Relaxed structures from a DFT study of SiCl4 adsorbed on fluorinated monoclinic HfO2(001), with 7.6 bridging F per nm²

They can include metastable forms and reference structures, such as a clean host or a free molecule. Learned potentials proposed many of the starting structures, and made any amorphous part.

A slab (Cl4F16Hf32O56Si), relaxed in r2SCAN+rVV10 with the first 28 atoms held:
109
Lattice="10.179 0 0 0 10.3684 0 0 0 31" pbc="T T F"
F 4.031 1.17 5
F 9.121 1.17 5
F 4.032 6.354 5
F 9.121 6.354 5
O 4.256 3.743 5.235
O 9.346 3.743 5.235
O 4.256 8.927 5.235
O 9.346 8.927 5.235
F 1.398 0.967 5.609
F 6.487 0.967 5.609
F 1.398 6.151 5.609
F 6.488 6.151 5.609
Hf 3.034 4.912 6.149
Hf 8.123 4.912 6.149
Hf 3.034 10.096 6.149
Hf 8.123 10.096 6.149
Hf 0.001 2.387 6.374
Hf 5.09 2.387 6.374
Hf 0.001 7.572 6.374
Hf 5.09 7.572 6.374
O 1.676 3.53 6.748
O 6.765 3.53 6.748
O 1.676 8.714 6.748
O 6.765 8.714 6.748
O 3.606 1.24 7.465
O 8.695 1.24 7.466
O 3.606 6.424 7.466
O 8.695 6.424 7.465
O 4.037 3.889 7.77
O 9.126 3.889 7.77
O 4.039 9.073 7.77
O 9.125 9.074 7.773
O 0.851 1.599 8.266
O 5.943 1.597 8.263
O 0.852 6.782 8.265
O 5.942 6.782 8.262
Hf 2.46 2.773 8.664
Hf 7.55 2.774 8.666
Hf 2.461 7.958 8.665
Hf 7.548 7.959 8.667
Hf 4.711 0.225 9.115
Hf 9.796 0.227 9.115
Hf 4.706 5.411 9.113
Hf 9.796 5.409 9.113
O 1.274 9.408 9.444
O 1.267 4.214 9.453
O 6.358 4.217 9.451
O 6.361 9.4 9.458
O 3.14 1.324 10.056
O 8.228 1.324 10.057
O 3.138 6.508 10.055
O 8.228 6.51 10.056
O 3.614 3.847 10.344
O 8.705 3.844 10.346
O 3.621 9.029 10.344
O 8.708 9.031 10.353
O 5.488 6.141 10.95
O 0.392 0.945 10.962
O 5.486 0.951 10.956
O 0.389 6.128 10.956
Hf 2.049 4.942 11.288
Hf 7.142 4.947 11.286
Hf 2.052 10.124 11.286
Hf 7.148 10.134 11.299
Hf 4.287 2.398 11.733
Hf 9.382 2.399 11.742
Hf 4.302 7.588 11.736
Hf 9.384 7.585 11.737
O 0.822 3.562 12.134
O 5.902 3.571 12.122
O 0.845 8.716 12.101
O 5.921 8.748 12.134
O 2.7 1.281 12.641
O 7.802 1.292 12.646
O 2.72 6.465 12.638
O 7.8 6.474 12.643
O 3.158 3.931 12.929
O 8.244 3.942 12.923
O 3.168 9.118 12.925
O 8.259 9.133 12.948
O 5.048 1.668 13.65
O 10.134 1.682 13.682
O 5.072 6.844 13.664
O 10.16 6.836 13.662
Hf 1.663 2.775 14.025
Hf 6.739 2.784 14.008
Hf 1.675 7.946 14.006
Hf 6.763 7.961 14.024
Hf 3.715 0.267 14.258
Hf 8.794 0.284 14.307
Hf 3.721 5.447 14.259
Hf 8.805 5.448 14.261
F 0.309 9.415 14.672
F 0.285 4.23 14.78
F 5.373 4.227 14.78
F 5.374 9.41 14.77
O 2.494 1.428 15.187
O 7.485 1.413 15.172
O 2.5 6.609 15.184
O 7.582 6.608 15.189
F 2.735 3.992 15.398
F 7.837 3.977 15.393
F 2.73 9.173 15.392
F 7.831 9.164 15.419
Cl 9.798 0.939 17.062
Cl 0.292 8.049 17.467
Si 0.555 9.897 18.231
Cl 2.505 10.351 18.402
Cl 9.85 9.991 20.044

A slab (Cl4F16Hf32O56Si), relaxed in r2SCAN+rVV10 with the first 28 atoms held:
109
Lattice="10.179 0 0 0 10.3684 0 0 0 31" pbc="T T F"
F 4.031 1.17 5
F 9.121 1.17 5
F 4.032 6.354 5
F 9.121 6.354 5
O 4.256 3.743 5.235
O 9.346 3.743 5.235
O 4.256 8.927 5.235
O 9.346 8.927 5.235
F 1.398 0.967 5.609
F 6.487 0.967 5.609
F 1.398 6.151 5.609
F 6.488 6.151 5.609
Hf 3.034 4.912 6.149
Hf 8.123 4.912 6.149
Hf 3.034 10.096 6.149
Hf 8.123 10.096 6.149
Hf 0.001 2.387 6.374
Hf 5.09 2.387 6.374
Hf 0.001 7.572 6.374
Hf 5.09 7.572 6.374
O 1.676 3.53 6.748
O 6.765 3.53 6.748
O 1.676 8.714 6.748
O 6.765 8.714 6.748
O 3.606 1.24 7.465
O 8.695 1.24 7.466
O 3.606 6.424 7.466
O 8.695 6.424 7.465
O 4.036 3.89 7.773
O 9.128 3.889 7.77
O 4.037 9.073 7.77
O 9.127 9.074 7.77
O 0.853 1.598 8.263
O 5.942 1.598 8.265
O 0.853 6.781 8.264
O 5.94 6.784 8.266
Hf 2.458 2.775 8.667
Hf 7.55 2.774 8.665
Hf 2.46 7.958 8.666
Hf 7.55 7.958 8.664
Hf 4.707 0.226 9.113
Hf 9.796 0.227 9.113
Hf 4.707 5.411 9.115
Hf 9.801 5.409 9.115
O 6.363 4.223 9.444
O 1.272 4.217 9.457
O 1.269 9.402 9.45
O 6.357 9.399 9.452
O 3.139 1.326 10.056
O 8.228 1.325 10.055
O 3.139 6.509 10.057
O 8.23 6.509 10.056
O 8.711 3.845 10.344
O 3.616 9.028 10.345
O 8.703 9.031 10.343
O 3.618 3.847 10.353
O 5.479 0.945 10.956
O 0.398 0.956 10.95
O 0.396 6.135 10.957
O 5.482 6.13 10.962
Hf 2.058 4.95 11.299
Hf 7.141 4.94 11.286
Hf 2.053 10.131 11.285
Hf 7.138 10.127 11.288
Hf 4.295 2.402 11.737
Hf 9.391 2.403 11.736
Hf 4.293 7.583 11.741
Hf 9.377 7.583 11.732
O 5.934 3.533 12.101
O 0.832 3.562 12.133
O 5.912 8.746 12.133
O 0.814 8.754 12.12
O 2.711 1.291 12.643
O 7.809 1.281 12.638
O 2.713 6.476 12.645
O 7.789 6.466 12.64
O 3.17 3.949 12.948
O 8.257 3.934 12.925
O 3.155 9.127 12.922
O 8.247 9.116 12.928
O 10.137 6.854 13.65
O 5.069 1.653 13.663
O 10.16 1.661 13.665
O 5.045 6.866 13.681
Hf 1.674 2.777 14.024
Hf 6.764 2.762 14.006
Hf 1.65 7.968 14.006
Hf 6.752 7.959 14.024
Hf 3.716 0.264 14.26
Hf 8.81 0.264 14.259
Hf 3.704 5.468 14.308
Hf 8.805 5.451 14.257
F 5.399 4.23 14.676
F 0.287 4.228 14.767
F 0.285 9.412 14.777
F 5.375 9.414 14.777
O 2.49 1.422 15.188
O 7.587 1.424 15.184
O 2.394 6.596 15.171
O 7.583 6.612 15.185
F 2.744 3.979 15.418
F 7.822 3.988 15.392
F 2.749 9.159 15.391
F 7.826 9.175 15.397
Cl 4.709 6.149 17.056
Cl 5.404 2.903 17.502
Si 5.665 4.763 18.237
Cl 7.615 5.229 18.383
Cl 4.8 4.883 20.058

A slab (Cl4F16Hf32O56Si), relaxed in r2SCAN+rVV10 with the first 28 atoms held:
109
Lattice="10.179 0 0 0 10.3684 0 0 0 31" pbc="T T F"
F 4.031 1.17 5
F 9.121 1.17 5
F 4.032 6.354 5
F 9.121 6.354 5
O 4.256 3.743 5.235
O 9.346 3.743 5.235
O 4.256 8.927 5.235
O 9.346 8.927 5.235
F 1.398 0.967 5.609
F 6.487 0.967 5.609
F 1.398 6.151 5.609
F 6.488 6.151 5.609
Hf 3.034 4.912 6.149
Hf 8.123 4.912 6.149
Hf 3.034 10.096 6.149
Hf 8.123 10.096 6.149
Hf 0.001 2.387 6.374
Hf 5.09 2.387 6.374
Hf 0.001 7.572 6.374
Hf 5.09 7.572 6.374
O 1.676 3.53 6.748
O 6.765 3.53 6.748
O 1.676 8.714 6.748
O 6.765 8.714 6.748
O 3.606 1.24 7.465
O 8.695 1.24 7.466
O 3.606 6.424 7.466
O 8.695 6.424 7.465
O 4.037 3.889 7.77
O 9.127 3.889 7.77
O 4.037 9.074 7.772
O 9.128 9.073 7.769
O 0.853 1.597 8.264
O 5.939 1.601 8.268
O 0.852 6.782 8.263
O 5.941 6.783 8.266
Hf 2.46 2.774 8.666
Hf 7.55 2.773 8.664
Hf 2.459 7.959 8.667
Hf 7.55 7.959 8.664
Hf 4.707 0.227 9.115
Hf 9.801 0.225 9.115
Hf 4.707 5.409 9.113
Hf 9.796 5.411 9.112
O 6.366 9.412 9.441
O 1.27 4.218 9.451
O 6.358 4.215 9.451
O 1.273 9.402 9.455
O 3.139 1.325 10.057
O 8.23 1.325 10.057
O 3.139 6.51 10.056
O 8.228 6.509 10.055
O 3.616 3.844 10.347
O 8.704 3.846 10.343
O 8.711 9.03 10.343
O 3.619 9.031 10.35
O 5.479 0.942 10.967
O 0.396 0.95 10.957
O 0.397 6.138 10.951
O 5.478 6.124 10.956
Hf 2.052 4.946 11.287
Hf 7.139 4.942 11.287
Hf 2.059 10.134 11.297
Hf 7.142 10.124 11.286
Hf 4.293 2.402 11.742
Hf 9.377 2.397 11.734
Hf 4.296 7.584 11.735
Hf 9.389 7.587 11.733
O 0.815 3.568 12.122
O 5.914 3.56 12.131
O 0.832 8.745 12.127
O 5.942 8.706 12.09
O 2.713 1.294 12.646
O 7.789 1.281 12.643
O 2.71 6.475 12.643
O 7.81 6.464 12.637
O 3.156 3.945 12.925
O 8.249 3.932 12.927
O 3.169 9.135 12.942
O 8.258 9.119 12.926
O 5.042 1.69 13.691
O 10.136 1.669 13.654
O 5.068 6.836 13.66
O 10.159 6.846 13.661
Hf 1.651 2.781 14.01
Hf 6.755 2.777 14.023
Hf 6.767 7.944 14.004
Hf 1.672 7.959 14.016
Hf 3.705 0.288 14.303
Hf 8.801 0.266 14.263
Hf 8.813 5.447 14.257
Hf 3.714 5.45 14.265
F 5.408 9.418 14.637
F 0.289 4.229 14.778
F 5.38 4.236 14.778
F 0.294 9.414 14.765
O 2.394 1.406 15.174
O 7.577 1.429 15.188
O 2.476 6.602 15.185
O 7.592 6.606 15.183
F 2.752 3.972 15.394
F 7.83 3.99 15.397
F 2.764 9.151 15.412
F 7.825 9.17 15.395
Cl 4.802 0.644 17.1
Cl 5.286 7.702 17.291
Si 4.492 9.317 18.216
Cl 2.529 9.065 18.559
Cl 5.466 9.608 19.96

A slab (Cl4F16Hf32O56Si), relaxed in r2SCAN+rVV10 with the first 28 atoms held:
109
Lattice="10.179 0 0 0 10.3684 0 0 0 31" pbc="T T F"
F 4.031 1.17 5
F 9.121 1.17 5
F 4.032 6.354 5
F 9.121 6.354 5
O 4.256 3.743 5.235
O 9.346 3.743 5.235
O 4.256 8.927 5.235
O 9.346 8.927 5.235
F 1.398 0.967 5.609
F 6.487 0.967 5.609
F 1.398 6.151 5.609
F 6.488 6.151 5.609
Hf 3.034 4.912 6.149
Hf 8.123 4.912 6.149
Hf 3.034 10.096 6.149
Hf 8.123 10.096 6.149
Hf 0.001 2.387 6.374
Hf 5.09 2.387 6.374
Hf 0.001 7.572 6.374
Hf 5.09 7.572 6.374
O 1.676 3.53 6.748
O 6.765 3.53 6.748
O 1.676 8.714 6.748
O 6.765 8.714 6.748
O 3.606 1.24 7.465
O 8.695 1.24 7.466
O 3.606 6.424 7.466
O 8.695 6.424 7.465
O 4.038 3.889 7.77
O 9.126 3.889 7.77
O 4.039 9.073 7.769
O 9.126 9.074 7.772
O 0.85 1.601 8.268
O 5.942 1.597 8.264
O 0.851 6.784 8.266
O 5.942 6.782 8.263
Hf 2.461 2.774 8.664
Hf 7.55 2.774 8.666
Hf 2.461 7.959 8.665
Hf 7.548 7.959 8.666
Hf 4.711 0.225 9.115
Hf 9.796 0.227 9.115
Hf 4.707 5.411 9.112
Hf 9.796 5.409 9.113
O 1.276 9.412 9.441
O 1.269 4.215 9.451
O 6.359 4.218 9.451
O 6.363 9.402 9.455
O 3.141 1.325 10.056
O 8.228 1.325 10.057
O 3.139 6.509 10.055
O 8.228 6.51 10.056
O 3.615 3.846 10.343
O 8.706 3.844 10.346
O 3.621 9.03 10.343
O 8.709 9.031 10.35
O 0.389 0.942 10.967
O 5.486 0.95 10.957
O 0.388 6.124 10.956
O 5.487 6.138 10.951
Hf 2.05 4.942 11.286
Hf 7.142 4.947 11.287
Hf 2.053 10.125 11.285
Hf 7.149 10.134 11.297
Hf 4.288 2.398 11.734
Hf 9.382 2.402 11.742
Hf 4.3 7.588 11.732
Hf 9.386 7.585 11.735
O 0.825 3.56 12.131
O 5.905 3.568 12.122
O 0.853 8.706 12.089
O 5.922 8.745 12.127
O 2.7 1.281 12.643
O 7.803 1.295 12.645
O 2.72 6.464 12.637
O 7.8 6.476 12.643
O 3.16 3.932 12.927
O 8.245 3.945 12.924
O 3.169 9.119 12.926
O 8.258 9.136 12.941
O 5.046 1.67 13.654
O 10.132 1.691 13.691
O 5.07 6.846 13.66
O 10.158 6.837 13.66
Hf 1.665 2.778 14.023
Hf 6.741 2.781 14.01
Hf 1.678 7.944 14.003
Hf 6.762 7.959 14.015
Hf 3.711 0.267 14.263
Hf 8.794 0.288 14.302
Hf 3.724 5.447 14.257
Hf 8.803 5.451 14.265
F 0.319 9.418 14.636
F 0.29 4.236 14.777
F 5.379 4.23 14.777
F 5.385 9.414 14.765
O 2.487 1.43 15.188
O 7.483 1.405 15.174
O 2.503 6.606 15.183
O 7.565 6.602 15.185
F 2.741 3.99 15.397
F 7.842 3.972 15.393
F 2.735 9.171 15.395
F 7.854 9.151 15.411
Cl 9.895 0.648 17.093
Cl 0.204 7.705 17.286
Si 9.588 9.32 18.209
Cl 7.625 9.065 18.553
Cl 0.384 9.615 19.952

A slab (Cl4F16Hf32O56Si), relaxed in r2SCAN+rVV10 with the first 28 atoms held:
109
Lattice="10.179 0 0 0 10.3684 0 0 0 31" pbc="T T F"
F 4.031 1.17 5
F 9.121 1.17 5
F 4.032 6.354 5
F 9.121 6.354 5
O 4.256 3.743 5.235
O 9.346 3.743 5.235
O 4.256 8.927 5.235
O 9.346 8.927 5.235
F 1.398 0.967 5.609
F 6.487 0.967 5.609
F 1.398 6.151 5.609
F 6.488 6.151 5.609
Hf 3.034 4.912 6.149
Hf 8.123 4.912 6.149
Hf 3.034 10.096 6.149
Hf 8.123 10.096 6.149
Hf 0.001 2.387 6.374
Hf 5.09 2.387 6.374
Hf 0.001 7.572 6.374
Hf 5.09 7.572 6.374
O 1.676 3.53 6.748
O 6.765 3.53 6.748
O 1.676 8.714 6.748
O 6.765 8.714 6.748
O 3.606 1.24 7.465
O 8.695 1.24 7.466
O 3.606 6.424 7.466
O 8.695 6.424 7.465
O 4.043 3.889 7.771
O 9.124 3.89 7.775
O 4.039 9.072 7.763
O 9.127 9.071 7.761
O 0.852 1.603 8.262
O 5.941 1.598 8.261
O 0.845 6.787 8.271
O 5.949 6.776 8.264
Hf 2.461 2.777 8.665
Hf 7.543 2.78 8.669
Hf 2.461 7.956 8.656
Hf 7.554 7.957 8.664
Hf 4.697 0.228 9.106
Hf 9.797 0.225 9.104
Hf 4.727 5.402 9.121
Hf 9.799 5.406 9.124
O 1.28 4.232 9.436
O 1.27 9.405 9.434
O 6.347 9.393 9.444
O 6.373 4.219 9.478
O 8.222 1.324 10.048
O 3.134 1.324 10.053
O 3.148 6.505 10.05
O 8.217 6.507 10.101
O 3.628 3.844 10.346
O 3.604 9.029 10.328
O 8.7 9.022 10.314
O 8.712 3.851 10.359
O 0.379 0.936 10.947
O 5.485 0.956 10.935
O 0.387 6.112 10.966
O 5.494 6.132 10.969
Hf 7.152 10.151 11.247
Hf 2.062 4.935 11.294
Hf 7.164 4.947 11.344
Hf 2.036 10.123 11.275
Hf 4.306 2.401 11.735
Hf 9.396 2.416 11.741
Hf 4.244 7.56 11.707
Hf 9.361 7.562 11.742
O 0.888 3.494 12.077
O 5.956 3.529 12.12
O 0.795 8.734 12.1
O 5.871 8.776 12.124
O 2.728 1.272 12.628
O 7.811 1.294 12.625
O 2.69 6.463 12.622
O 7.743 6.491 12.785
O 3.196 3.939 12.938
O 3.133 9.107 12.903
O 8.222 9.138 12.852
O 8.308 3.966 12.966
O 5.076 1.633 13.648
O 10.171 1.623 13.646
O 5.01 6.859 13.61
O 10.086 6.856 13.623
Hf 6.677 7.984 13.877
Hf 1.712 2.722 13.988
Hf 6.785 2.74 13.996
Hf 1.629 7.944 14.002
Hf 3.724 0.231 14.245
Hf 8.818 0.238 14.227
Hf 3.706 5.449 14.325
Hf 8.896 5.461 14.486
F 0.316 4.152 14.598
F 5.409 4.186 14.72
F 0.29 9.405 14.761
F 5.396 9.408 14.767
O 2.331 6.531 15.115
O 7.567 1.34 15.164
O 2.495 1.367 15.175
F 7.879 8.995 15.265
F 2.745 3.93 15.395
F 7.845 3.901 15.395
O 7.181 6.475 15.372
F 2.772 9.102 15.367
Cl 9.791 6.111 16.636
Cl 4.619 6.515 16.762
Si 6.7 6.407 16.938
Cl 6.992 4.735 18.014
Cl 7.18 8.031 18.026
